Relaxed structures from a DFT study of these cases:
- (cyclopentadienyl)tris(dimethylamido)hafnium adsorbed on a full inhibitor layer of 1-octanethiol (bound by OctSH → C8H17S* + ½ H2; 6.1 per nm²) on bare Cu(111)
- the reaction HfCp(NMe2)3 → Hf(C5H5)(NMe2)2* + NMe2* (HfCp(NMe2)3 = (cyclopentadienyl)tris(dimethylamido)hafnium) at a full inhibitor layer of 1-octanethiol (bound by OctSH → C8H17S* + ½ H2; 6.1 per nm²) on bare Cu(111)
- the reaction [C8H17S]* + HfCp(NMe2)3 → NMe2* + [C8H17S]Hf(C5H5)(NMe2)2 (HfCp(NMe2)3 = (cyclopentadienyl)tris(dimethylamido)hafnium) at a full inhibitor layer of 1-octanethiol (bound by OctSH → C8H17S* + ½ H2; 6.1 per nm²) on bare Cu(111)
- the reaction HfCp(NMe2)3 → C11H22HfN3* + H* (by C-H scission; HfCp(NMe2)3 = (cyclopentadienyl)tris(dimethylamido)hafnium) at a full inhibitor layer of 1-octanethiol (bound by OctSH → C8H17S* + ½ H2; 6.1 per nm²) on bare Cu(111)
- (cyclopentadienyl)tris(dimethylamido)hafnium adsorbed on a full inhibitor layer of 1-octanethiol (bound by OctSH → C8H17S* + ½ H2; 6.1 per nm²), less one molecule per cell, on bare Cu(111)
- the reaction HfCp(NMe2)3 → C11H22HfN3* + H* (by C-H scission; HfCp(NMe2)3 = (cyclopentadienyl)tris(dimethylamido)hafnium) at a full inhibitor layer of 1-octanethiol (bound by OctSH → C8H17S* + ½ H2; 6.1 per nm²), less one molecule per cell, on bare Cu(111)
- the reaction [C8H17S]* + HfCp(NMe2)3 → NMe2* + [C8H17S]Hf(C5H5)(NMe2)2 (HfCp(NMe2)3 = (cyclopentadienyl)tris(dimethylamido)hafnium) at a full inhibitor layer of 1-octanethiol (bound by OctSH → C8H17S* + ½ H2; 6.1 per nm²), less one molecule per cell, on bare Cu(111)
- the reaction HfCp(NMe2)3 → Hf(C5H5)(NMe2)2* + NMe2* (HfCp(NMe2)3 = (cyclopentadienyl)tris(dimethylamido)hafnium) at a full inhibitor layer of 1-octanethiol (bound by OctSH → C8H17S* + ½ H2; 6.1 per nm²), less one molecule per cell, on bare Cu(111)

They can include metastable forms and reference structures, such as a clean host or a free molecule. Learned potentials proposed many of the starting structures, and made any amorphous part.

A slab (C75Cu108H159HfN3S8), relaxed in r2SCAN+rVV10 with the first 54 atoms held:
354
Lattice="13.0813 0 0 -6.5407 11.3288 0 0 0 37.5" pbc="T T F"
Cu 2.907 0 6
Cu 7.267 0 6
Cu 11.628 0 6
Cu 0.727 1.259 6
Cu 5.087 1.259 6
Cu 9.448 1.259 6
Cu -1.454 2.518 6
Cu 2.907 2.518 6
Cu 7.267 2.518 6
Cu 0.727 3.776 6
Cu 5.087 3.776 6
Cu 9.448 3.776 6
Cu -1.454 5.035 6
Cu 2.907 5.035 6
Cu 7.267 5.035 6
Cu -3.634 6.294 6
Cu 0.727 6.294 6
Cu 5.087 6.294 6
Cu -1.454 7.553 6
Cu 2.907 7.553 6
Cu 7.267 7.553 6
Cu -3.634 8.811 6
Cu 0.727 8.811 6
Cu 5.087 8.811 6
Cu -5.814 10.07 6
Cu -1.453 10.07 6
Cu 2.907 10.07 6
Cu 1.454 0 8.056
Cu 5.814 0 8.056
Cu 10.174 0 8.056
Cu -0.727 1.259 8.056
Cu 3.634 1.259 8.056
Cu 7.994 1.259 8.056
Cu 1.454 2.518 8.056
Cu 5.814 2.518 8.056
Cu 10.174 2.518 8.056
Cu -0.727 3.776 8.056
Cu 3.634 3.776 8.056
Cu 7.994 3.776 8.056
Cu -2.907 5.035 8.056
Cu 1.454 5.035 8.056
Cu 5.814 5.035 8.056
Cu -0.727 6.294 8.056
Cu 3.634 6.294 8.056
Cu 7.994 6.294 8.056
Cu -2.907 7.553 8.056
Cu 1.454 7.553 8.056
Cu 5.814 7.553 8.056
Cu -5.087 8.811 8.056
Cu -0.727 8.811 8.056
Cu 3.634 8.811 8.056
Cu -2.907 10.07 8.056
Cu 1.454 10.07 8.056
Cu 5.814 10.07 8.056
Cu 2.169 1.248 10.135
Cu 10.891 1.244 10.132
Cu 6.531 1.25 10.139
Cu -0.003 2.519 10.097
Cu 4.351 2.506 10.075
Cu 8.719 2.524 10.112
Cu 2.172 3.749 10.101
Cu 10.886 3.747 10.104
Cu 6.544 3.75 10.095
Cu -0.006 5.024 10.108
Cu 4.322 5.024 10.092
Cu 8.716 5.025 10.104
Cu -2.198 6.301 10.102
Cu 2.169 6.296 10.095
Cu 6.543 6.3 10.094
Cu -0.003 7.531 10.1
Cu 4.352 7.542 10.075
Cu 8.719 7.526 10.117
Cu -2.193 8.807 10.135
Cu 2.167 8.802 10.135
Cu 6.53 8.802 10.141
Cu -4.359 10.067 10.096
Cu 0.001 10.067 10.094
Cu 4.363 10.063 10.101
Cu -2.176 11.314 10.101
Cu 2.183 11.314 10.092
Cu 6.544 11.312 10.093
Cu 0.737 1.262 12.137
Cu 9.455 1.277 12.139
Cu 5.086 3.804 12.095
Cu -1.445 5.026 12.082
Cu 2.91 5.024 12.147
Cu 7.227 5.028 12.102
Cu 5.085 6.248 12.094
Cu 2.924 7.475 12.139
Cu 0.73 8.797 12.147
Cu -5.81 10.111 12.14
Cu -1.447 10.126 12.143
Cu 2.915 10.12 12.141
Cu -3.625 11.268 12.147
Cu 0.733 11.276 12.134
Cu 5.096 11.26 12.141
Cu 5.09 1.292 12.151
Cu -1.449 2.578 12.156
Cu 2.929 2.568 12.153
Cu 7.241 2.599 12.186
Cu 0.742 3.742 12.167
Cu 9.461 3.772 12.196
Cu -3.624 6.284 12.196
Cu 0.738 6.313 12.165
Cu -1.455 7.473 12.152
Cu 7.234 7.455 12.187
Cu -3.633 8.782 12.15
Cu 5.081 8.764 12.155
S 7.942 1.239 13.89
S 12.297 1.244 13.889
S 3.564 1.251 13.917
S -0.818 8.806 13.89
S 3.502 8.793 13.899
S 7.919 8.812 13.895
S 1.288 5.033 13.989
S 9.364 5.029 14.08
H -1.635 4.15 14.981
H 3.32 4.148 14.979
H -1.638 5.921 14.972
H 3.316 5.927 14.978
H 1.024 0.384 15.225
H 5.402 0.433 15.245
H 9.747 0.418 15.247
H 0.974 2.157 15.243
H 9.702 2.191 15.214
C -2.241 5.036 15.196
C 2.715 5.037 15.182
H 5.306 9.646 15.247
C 0.368 1.251 15.335
C 9.094 1.29 15.337
H 5.334 2.199 15.254
H -3.429 7.873 15.264
H 0.892 7.892 15.303
H 5.261 7.878 15.274
C 4.648 8.779 15.35
H -3.408 9.647 15.306
H 0.957 9.664 15.269
C 4.734 1.291 15.354
C -4.05 8.765 15.375
C 0.291 8.803 15.37
H 12.032 0.318 16.65
C -0.425 1.22 16.626
C 8.311 1.299 16.634
H -1.119 2.068 16.644
C -2.748 5.042 16.628
C 2.143 5.037 16.587
H -1.241 8.013 16.645
H 3.136 7.97 16.637
C 3.831 8.818 16.626
C -0.537 8.853 16.639
H 3.204 9.718 16.627
H -1.152 9.762 16.639
H 3.345 0.342 16.683
H 7.639 0.432 16.658
C 3.95 1.256 16.651
H 3.238 2.089 16.667
H 7.668 2.186 16.661
H 1.491 4.162 16.703
H 1.488 5.909 16.703
H 7.586 7.841 16.661
C -4.87 8.742 16.652
H 7.522 9.595 16.656
H 9.684 4.171 16.779
H -3.394 5.917 16.772
H -1.003 4.169 17.563
H 3.84 4.166 17.61
H -1.005 5.921 17.563
H 3.83 5.921 17.613
C -1.654 5.044 17.69
C 3.183 5.04 17.703
H 1.163 0.414 17.847
H 9.858 0.392 17.836
H 9.885 2.142 17.847
H 1.09 2.163 17.834
H 5.559 0.492 17.869
C 0.465 1.261 17.863
C 4.843 1.324 17.886
C 9.21 1.277 17.867
H 5.449 2.239 17.853
H -3.318 7.928 17.912
H 0.936 7.904 17.893
H 5.325 7.896 17.877
C -4.007 8.781 17.911
C 0.32 8.813 17.899
C 4.69 8.791 17.882
H 5.379 9.645 17.876
H -3.371 9.676 17.893
H 1.028 9.653 17.891
H 1.842 4.154 19.125
C -2.252 5.042 19.091
C 2.496 5.035 19.062
H 1.821 5.9 19.12
H 12.131 0.334 19.192
H 3.437 0.374 19.207
H 7.739 0.418 19.18
C -0.333 1.241 19.159
C 4.049 1.285 19.184
C 8.417 1.282 19.168
H -1.04 2.08 19.16
H 3.335 2.12 19.198
H 7.77 2.167 19.194
H 10.175 4.166 19.198
H -2.91 5.915 19.201
H 7.611 7.878 19.204
H -1.209 8.013 19.183
H 3.18 7.956 19.166
C -4.834 8.772 19.191
C 3.86 8.817 19.156
C -0.504 8.854 19.179
H -5.522 9.628 19.18
H 3.214 9.705 19.153
H -1.122 9.761 19.187
H -0.566 4.175 20.117
H -0.588 5.927 20.138
H 4.094 4.183 20.237
C -1.233 5.042 20.22
H 4.067 5.939 20.23
C 3.423 5.051 20.269
H 9.948 0.379 20.386
H 1.256 0.48 20.395
H 5.626 0.502 20.423
C 0.537 1.31 20.405
C 4.918 1.341 20.433
C 9.287 1.255 20.418
H 9.952 2.127 20.417
H 1.143 2.225 20.375
H 5.536 2.248 20.409
H 0.966 7.903 20.429
H 5.364 7.931 20.409
C 0.345 8.809 20.442
C 4.708 8.811 20.417
H 1.052 9.649 20.435
H -3.333 9.687 20.438
H 5.381 9.678 20.407
H -3.345 7.939 20.508
C -4.002 8.817 20.468
H 1.998 4.152 21.602
C -1.889 5.016 21.593
C 2.635 5.046 21.572
H 1.941 5.898 21.572
H 3.496 0.405 21.748
H 7.822 0.357 21.713
H 12.221 0.359 21.737
C 8.483 1.235 21.71
C -0.257 1.276 21.703
C 4.117 1.31 21.728
H -0.978 2.103 21.713
H 7.817 2.106 21.74
H 3.413 2.152 21.741
H 10.544 4.132 21.668
H -2.558 5.882 21.694
H -1.165 7.995 21.743
H 3.227 7.953 21.723
C -0.467 8.842 21.729
C 3.899 8.82 21.705
C -4.851 8.879 21.731
H -1.093 9.744 21.743
H 3.248 9.703 21.727
H -5.497 9.765 21.684
H 7.55 8.018 21.756
H -0.217 4.159 22.637
C -0.897 5.011 22.746
H -0.269 5.907 22.686
C 3.487 5.1 22.832
H 4.12 5.994 22.796
H 10.036 0.368 22.92
H 1.354 0.534 22.912
C 0.621 1.349 22.944
H 1.213 2.272 22.912
H 4.174 4.246 22.853
H 5.444 7.931 22.892
C 4.785 8.806 22.941
H 5.454 9.674 22.914
H 5.687 0.513 22.959
C 9.345 1.219 22.965
C 4.985 1.354 22.979
H 9.979 2.114 22.973
H 5.606 2.258 22.958
H 1.036 7.915 22.952
C 0.398 8.807 22.982
C -4.045 8.92 23.025
H -3.295 9.718 22.959
H 1.087 9.66 22.967
H -3.47 7.989 23.124
C -1.588 4.953 24.098
C 2.641 5.114 24.1
H 1.948 5.961 24.1
C -0.165 1.29 24.246
H -2.196 4.049 24.185
H 2.039 4.205 24.181
H -2.261 5.805 24.219
H -5.434 10.093 24.208
H 7.924 0.252 24.291
H 3.571 0.416 24.337
H 12.327 0.37 24.31
C 8.532 1.16 24.25
C 4.182 1.322 24.272
H 7.856 2.014 24.327
H -0.861 2.128 24.321
H 3.504 2.178 24.333
H 3.356 7.928 24.318
H -1.074 7.951 24.325
C -0.409 8.817 24.273
C 4.021 8.794 24.255
C -4.909 9.137 24.262
H -1.033 9.713 24.34
H 7.411 8.36 24.364
H 3.404 9.69 24.366
H 8.278 6.247 24.452
H 5.609 6.181 24.709
H -0.876 4.968 24.927
H 3.257 5.189 24.999
H 9.176 1.169 25.133
H 0.496 1.323 25.115
H 4.836 1.35 25.146
C 7.718 5.549 25.057
H 4.707 8.749 25.103
C 6.311 5.507 25.18
H 0.238 8.794 25.153
H -4.314 9.136 25.177
H -3.143 6.908 25.794
C 8.263 4.51 25.854
H 9.313 4.291 25.977
C 5.986 4.451 26.063
H 4.993 4.156 26.372
C 7.193 3.832 26.474
H -2.674 8.36 26.682
C -2.965 7.304 26.791
H 3.782 7.78 26.923
H 5.458 9.623 27.013
H 7.273 2.997 27.154
H -2.093 6.78 27.215
Hf 7.171 6.159 27.49
H 4.206 6.218 27.645
N -4.135 7.161 27.623
C 4.361 7.299 27.724
N 5.771 7.628 27.659
H 7.053 9.285 27.703
C 5.991 9.054 27.789
H 3.919 7.618 28.681
H -3.693 8.866 28.797
H 5.634 9.428 28.761
C -3.903 7.793 28.915
H 8.729 4.098 28.964
N 7.038 5.295 29.34
H -3.044 7.345 29.436
H 8.307 7.693 29.566
C 7.97 4.261 29.735
H 7.471 3.296 29.924
H 5.411 6.372 30.107
C 6.095 5.575 30.398
H 8.501 4.536 30.659
H 5.496 4.689 30.663
H 6.611 5.895 31.318

A slab (C75Cu108H159HfN3S8), relaxed in r2SCAN+rVV10 with the first 54 atoms held:
354
Lattice="13.0813 0 0 -6.5407 11.3288 0 0 0 37.5" pbc="T T F"
Cu 2.907 0 6
Cu 7.267 0 6
Cu 11.628 0 6
Cu 0.727 1.259 6
Cu 5.087 1.259 6
Cu 9.448 1.259 6
Cu -1.454 2.518 6
Cu 2.907 2.518 6
Cu 7.267 2.518 6
Cu 0.727 3.776 6
Cu 5.087 3.776 6
Cu 9.448 3.776 6
Cu -1.454 5.035 6
Cu 2.907 5.035 6
Cu 7.267 5.035 6
Cu -3.634 6.294 6
Cu 0.727 6.294 6
Cu 5.087 6.294 6
Cu -1.454 7.553 6
Cu 2.907 7.553 6
Cu 7.267 7.553 6
Cu -3.634 8.811 6
Cu 0.727 8.811 6
Cu 5.087 8.811 6
Cu -5.814 10.07 6
Cu -1.453 10.07 6
Cu 2.907 10.07 6
Cu 1.454 0 8.056
Cu 5.814 0 8.056
Cu 10.174 0 8.056
Cu -0.727 1.259 8.056
Cu 3.634 1.259 8.056
Cu 7.994 1.259 8.056
Cu 1.454 2.518 8.056
Cu 5.814 2.518 8.056
Cu 10.174 2.518 8.056
Cu -0.727 3.776 8.056
Cu 3.634 3.776 8.056
Cu 7.994 3.776 8.056
Cu -2.907 5.035 8.056
Cu 1.454 5.035 8.056
Cu 5.814 5.035 8.056
Cu -0.727 6.294 8.056
Cu 3.634 6.294 8.056
Cu 7.994 6.294 8.056
Cu -2.907 7.553 8.056
Cu 1.454 7.553 8.056
Cu 5.814 7.553 8.056
Cu -5.087 8.811 8.056
Cu -0.727 8.811 8.056
Cu 3.634 8.811 8.056
Cu -2.907 10.07 8.056
Cu 1.454 10.07 8.056
Cu 5.814 10.07 8.056
Cu 2.168 1.236 10.131
Cu 6.531 1.241 10.133
Cu 10.887 1.243 10.125
Cu 0.001 2.519 10.103
Cu 4.354 2.496 10.071
Cu 8.717 2.513 10.102
Cu 2.171 3.742 10.095
Cu 6.544 3.746 10.091
Cu 10.888 3.742 10.094
Cu 0 5.018 10.103
Cu 4.327 5.017 10.076
Cu 8.714 5.02 10.096
Cu -2.202 6.301 10.109
Cu 2.168 6.297 10.096
Cu 6.544 6.299 10.094
Cu -0.002 7.514 10.107
Cu 4.347 7.536 10.075
Cu 8.715 7.52 10.119
Cu -2.184 8.797 10.123
Cu 2.159 8.798 10.138
Cu 6.519 8.793 10.115
Cu -4.362 10.053 10.096
Cu -0.001 10.057 10.092
Cu 4.356 10.056 10.1
Cu -2.177 11.299 10.106
Cu 2.184 11.303 10.092
Cu 6.533 11.317 10.078
Cu 0.731 1.25 12.139
Cu 5.086 1.273 12.148
Cu 9.446 1.258 12.134
Cu -1.448 2.575 12.147
Cu 2.922 2.567 12.139
Cu 5.083 3.796 12.084
Cu -1.441 5.021 12.062
Cu 2.917 5.025 12.102
Cu 7.218 5.039 12.099
Cu 5.082 6.248 12.084
Cu -3.585 8.755 12.129
Cu 5.063 8.757 12.149
Cu 7.224 10.094 12.087
Cu -3.641 11.235 12.148
Cu 0.734 11.25 12.127
Cu 5.074 11.254 12.129
Cu 7.232 2.6 12.174
Cu 0.752 3.753 12.188
Cu 9.454 3.753 12.16
Cu 0.757 6.287 12.198
Cu 9.444 6.257 12.206
Cu -1.429 7.461 12.171
Cu 2.917 7.49 12.156
Cu 7.218 7.487 12.194
Cu 0.706 8.773 12.159
Cu -1.427 10.102 12.155
Cu 2.903 10.087 12.165
S -5.024 8.788 13.846
S 7.902 1.234 13.865
S 12.262 1.244 13.877
S 3.537 1.254 13.887
S -1.039 8.799 13.978
S 3.55 8.804 13.966
S 9.323 4.93 14.07
S 1.237 5.02 14.063
H 3.454 5.864 14.59
H -1.562 4.13 14.71
H -1.641 5.898 14.735
H 3.365 4.098 14.757
C -2.174 4.984 15.015
C 2.85 5.038 14.978
H 0.908 9.682 15.112
H 5.48 9.731 15.09
H 5.335 2.147 15.224
H 0.905 2.221 15.231
H 9.673 2.169 15.181
H -3.513 7.516 15.183
H 0.829 7.913 15.225
H 5.441 7.965 15.215
H 0.963 0.447 15.281
H 5.253 0.382 15.317
H 9.608 0.401 15.323
C 0.302 1.316 15.344
C 9.01 1.316 15.339
C 0.247 8.835 15.313
C 4.838 8.872 15.303
C 4.66 1.299 15.358
C -4.472 7.985 15.407
H 7.882 7.199 15.626
H -3.544 9.685 16.316
C -2.435 4.958 16.509
C 2.624 5.202 16.469
C -4.355 8.982 16.539
H 11.912 0.447 16.646
H 7.443 0.652 16.648
C -0.519 1.33 16.617
C 3.842 1.407 16.63
C 8.189 1.455 16.606
H -1.19 2.196 16.605
H 3.227 2.314 16.588
H 7.63 2.397 16.567
H -5.275 9.571 16.616
H 3.139 0.569 16.684
H 2.073 6.132 16.656
C -0.432 8.953 16.668
C 4.163 8.983 16.657
H -1.038 9.867 16.694
H 3.544 9.888 16.677
H 10.126 4.032 16.778
H 1.988 4.39 16.843
H -3.115 5.773 16.777
H 4.584 6.021 16.841
H -1.135 8.121 16.793
H 3.471 8.143 16.791
H -0.578 5.955 16.945
H 4.488 4.285 17.036
H -0.495 4.22 17.085
C 3.945 5.218 17.231
C -1.139 5.081 17.3
H 1.261 9.798 17.71
H 5.851 9.851 17.692
H 1.027 2.234 17.816
H 5.433 2.248 17.823
H 9.802 2.21 17.823
H -3.165 7.687 17.778
H 1.164 8.051 17.808
H 5.762 8.104 17.811
C 0.556 8.965 17.832
C 5.151 9.016 17.821
H 1.004 0.485 17.884
H 5.297 0.508 17.939
H 9.611 0.475 17.894
C 0.353 1.369 17.865
C 4.705 1.43 17.886
C 9.048 1.416 17.864
C -4.094 8.264 17.856
H 8.19 7.529 18.029
C 3.758 5.393 18.73
C -1.355 5.195 18.802
H 3.239 6.34 18.924
H -3.151 9.873 18.923
H -1.935 6.101 19.021
C -0.46 1.433 19.149
C 8.236 1.561 19.143
H -1.089 2.331 19.133
H 3.304 2.51 19.106
H 7.644 2.484 19.094
H 3.085 4.612 19.106
C -3.998 9.189 19.056
H -4.897 9.817 19.109
H 11.925 0.585 19.182
H 7.508 0.741 19.209
H 3.137 0.774 19.206
C 3.88 1.578 19.158
H -1.971 4.357 19.155
H 0.578 6.049 19.195
H 5.722 6.16 19.182
C -0.135 9.079 19.186
C 4.448 9.152 19.165
H -0.751 9.988 19.201
H 3.855 10.076 19.168
H 5.589 4.416 19.289
H -0.835 8.241 19.305
H 3.72 8.339 19.275
H 0.518 4.307 19.357
C 5.06 5.351 19.518
C -0.044 5.226 19.572
H 1.546 9.925 20.235
H 9.79 2.433 20.345
H -2.948 7.785 20.303
H 6.097 9.976 20.285
H 1.025 0.541 20.427
H 9.73 0.686 20.423
C 0.394 1.439 20.408
C 4.715 1.569 20.43
C 9.097 1.583 20.398
H 1.091 2.286 20.371
H 5.462 2.371 20.385
H 1.42 8.184 20.375
H 5.977 8.229 20.367
C -3.839 8.424 20.36
C 0.825 9.107 20.367
C 5.379 9.15 20.369
H 5.289 0.635 20.48
H 8.392 7.739 20.481
C 4.842 5.453 21.021
C -0.21 5.372 21.077
H 4.31 6.385 21.248
H 4.173 4.644 21.34
H -0.73 6.314 21.298
H 1.764 6.135 21.45
H -0.863 4.574 21.454
H -2.871 9.988 21.469
H 7.634 2.543 21.646
H 3.314 2.655 21.648
H 1.632 4.398 21.587
H 6.665 4.474 21.593
H 6.779 6.219 21.572
C -3.733 9.318 21.582
H -4.619 9.965 21.64
H 11.983 0.651 21.742
C -0.421 1.512 21.691
C 3.89 1.722 21.699
C 8.293 1.668 21.687
H -1.072 2.394 21.659
C 0.123 9.268 21.709
C 4.625 9.261 21.686
H -0.455 10.201 21.707
H 4.028 10.182 21.687
H 7.626 0.799 21.76
H 3.146 0.919 21.755
C 1.115 5.335 21.825
C 6.118 5.388 21.848
H 3.895 8.444 21.755
H -0.614 8.464 21.835
H -2.726 7.877 22.817
H 1.792 10.092 22.783
C 0.435 1.564 22.948
C 9.159 1.753 22.935
H 1.109 2.426 22.887
H 5.518 2.483 22.873
H 9.802 2.638 22.868
H 6.155 8.348 22.887
H 1.665 8.352 22.894
C -3.599 8.54 22.881
C 5.518 9.24 22.919
C 1.072 9.274 22.9
H 6.2 10.097 22.89
H 1.088 0.683 22.977
H 5.268 0.765 23.039
H 9.838 0.892 22.962
C 4.736 1.722 22.964
H -4.469 7.88 22.986
C 5.842 5.42 23.346
C 0.957 5.467 23.332
H 5.182 4.598 23.637
H 0.465 6.41 23.587
H 5.348 6.351 23.635
H 0.346 4.654 23.736
H 1.921 5.45 23.847
H 6.76 5.328 23.928
H -2.622 10.117 23.992
C -3.475 9.442 24.098
C -0.383 1.642 24.228
C 8.351 1.809 24.223
C 3.928 1.961 24.231
H -1.046 2.511 24.219
H 7.707 2.693 24.242
H 3.404 2.921 24.185
C 4.717 9.258 24.215
C 0.351 9.413 24.233
H -4.37 10.061 24.213
H 12.069 0.756 24.349
H 7.711 0.929 24.323
H 4.066 8.382 24.284
H 4.074 10.141 24.265
H -0.229 10.339 24.271
H 3.171 1.186 24.368
H -0.349 8.588 24.397
H -1.827 5.996 24.525
H 8.644 6.51 24.754
H -3.338 8.87 25.019
H 0.259 1.717 25.11
H 8.999 1.862 25.099
H 4.564 1.97 25.118
H 5.365 9.266 25.094
H 1.051 9.427 25.07
C -2.512 5.491 25.189
C 9.186 5.755 25.302
H -0.033 6.208 25.94
C -2.189 4.456 26.103
H 7.624 9.013 26.17
H -1.207 4.039 26.269
C 8.654 4.893 26.288
H 7.625 4.854 26.616
H 7.283 7.358 26.707
H 0.788 7.587 26.672
C 9.71 4.087 26.782
C 0.248 6.655 26.891
C 7.721 8.31 27.012
H -3.481 10.172 27.021
H 0.965 5.981 27.386
N -3.981 8.152 27.419
H 9.624 3.331 27.549
Hf -2.896 6.425 27.549
N -0.909 6.899 27.726
H 7.105 8.709 27.832
C -3.427 9.429 27.831
H -2.378 9.328 28.116
H -3.975 9.845 28.69
H -0.023 8.51 28.784
C -0.481 7.527 28.969
H -1.773 4.489 29.459
N -3.327 5.907 29.475
H 0.271 6.912 29.487
H -1.323 7.666 29.65
H 8.16 7.21 29.847
C -2.593 4.828 30.1
H 9.849 3.957 30.316
C 8.688 6.383 30.325
H 7.954 5.593 30.552
H -2.148 5.146 31.056
H 9.077 6.741 31.292
